Relaxed point defects in B4C (Cm)

Each is one defect in a periodic cell, named by the atoms that it adds and removes. Nearby atoms may have rearranged, and its site needn't be the most stable one. Unless it was free, the lattice is the bulk crystal's, which may come from another functional.

V in place of one B atom (B95C24V, charge +3, atomic moments summing to 0.8 μB), loosely relaxed in r2SCAN:
120
Lattice="-4.8624 0 8.8413 -8.7532 -5.5942 -0.0008 8.7532 -5.5942 0.0008" pbc="T T T"
C -6.948 -5.592 0.013
B 0.004 -5.594 0.01
V 7.165 -5.582 0.114
B 0.89 -9.854 0.5
B 0.874 -7.05 0.535
B 5.244 -6.955 0.518
B -3.49 -6.947 0.53
B -3.489 -4.24 0.529
B 5.246 -4.231 0.52
B 0.868 -4.132 0.535
B 0.889 -1.326 0.497
B -2.017 -9.295 1.349
B -1.97 -7.494 1.339
B 2.387 -6.493 1.335
B 2.385 -4.692 1.334
B -1.971 -3.695 1.341
B -2.015 -1.893 1.34
B -4.925 -7.497 1.442
B 3.809 -7.474 1.443
B -6.316 -6.463 1.35
B -0.557 -6.502 1.446
B -6.315 -4.727 1.35
B -0.558 -4.684 1.444
B -4.926 -3.688 1.443
B 3.808 -3.711 1.446
B -0.514 -10.291 1.599
B -0.517 -0.896 1.594
B -7.779 -7.011 2.295
B -3.4 -6.973 2.28
B 0.963 -7.014 2.276
B 5.306 -6.959 2.298
B -7.78 -4.175 2.296
B -3.398 -4.214 2.28
B 0.959 -4.172 2.277
B 5.305 -4.227 2.301
B -2.541 -8.408 2.816
B -6.887 -5.593 2.825
B 1.84 -5.592 2.789
B -2.542 -2.779 2.816
B -4.344 -8.39 2.914
B 0.053 -5.594 2.916
B -4.345 -2.798 2.912
B -8.659 -5.596 3.03
C 1.095 -8.39 3.088
C -3.248 -5.594 3.098
C 5.466 -5.594 3.117
C 1.09 -2.8 3.09
B -0.25 -8.402 3.562
B -4.59 -5.593 3.595
B 4.121 -5.595 3.604
B -0.255 -2.786 3.561
C -1.581 -8.4 4.096
C -5.931 -5.592 4.095
C 2.774 -5.594 4.092
C -1.585 -2.789 4.098
B -6.806 -8.368 4.408
C -5.063 -8.391 4.395
B -11.161 -5.596 4.438
B -2.382 -5.595 4.419
C -0.651 -5.594 4.417
B -6.804 -2.828 4.407
C -5.062 -2.798 4.393
C -9.42 -5.595 4.455
B 2.836 -6.982 4.914
B -5.908 -4.242 4.95
B 2.838 -4.21 4.916
B -1.54 -9.757 4.97
B -1.545 -7.051 4.953
B -5.917 -6.947 4.952
B -1.548 -4.138 4.955
B -1.539 -1.434 4.97
B -4.395 -9.288 5.761
B -4.405 -7.494 5.762
B -8.791 -6.493 5.8
B -2.992 -6.507 5.849
B -0.039 -6.511 5.803
B -8.79 -4.702 5.797
B -2.991 -4.682 5.848
B -0.041 -4.685 5.801
B -4.404 -3.699 5.763
B -4.396 -1.906 5.759
B -2.986 -10.284 5.867
B 1.403 -7.551 5.861
B -7.368 -7.452 5.855
B -7.366 -3.74 5.853
B 1.404 -3.643 5.866
B -2.987 -0.904 5.869
B -5.844 -9.764 6.649
B -5.85 -1.434 6.646
B -1.475 -9.768 6.714
B -5.838 -6.963 6.704
B -1.509 -7.035 6.712
B -5.834 -4.229 6.701
B -1.511 -4.155 6.712
B -1.475 -1.422 6.715
B 1.08 -5.588 7.031
B -4.95 -8.395 7.218
B -9.349 -5.594 7.237
C 2.665 -5.602 7.163
B -4.951 -2.797 7.213
B -6.765 -8.366 7.323
B -2.472 -5.595 7.322
B -0.717 -5.594 7.272
B -6.765 -2.829 7.319
B -11.137 -5.594 7.359
C -1.36 -8.388 7.537
C -5.718 -5.595 7.527
C -1.363 -2.803 7.541
B -2.702 -8.442 8.029
B -7.064 -5.593 7.997
B -2.708 -2.736 8.026
C -4.043 -8.446 8.538
C -8.398 -5.593 8.522
C 0.31 -5.593 8.476
C -4.051 -2.73 8.534
B -9.228 -8.383 8.839
C -7.494 -8.363 8.807
C -3.143 -5.59 8.816
B -9.226 -2.806 8.836
C -7.493 -2.822 8.804
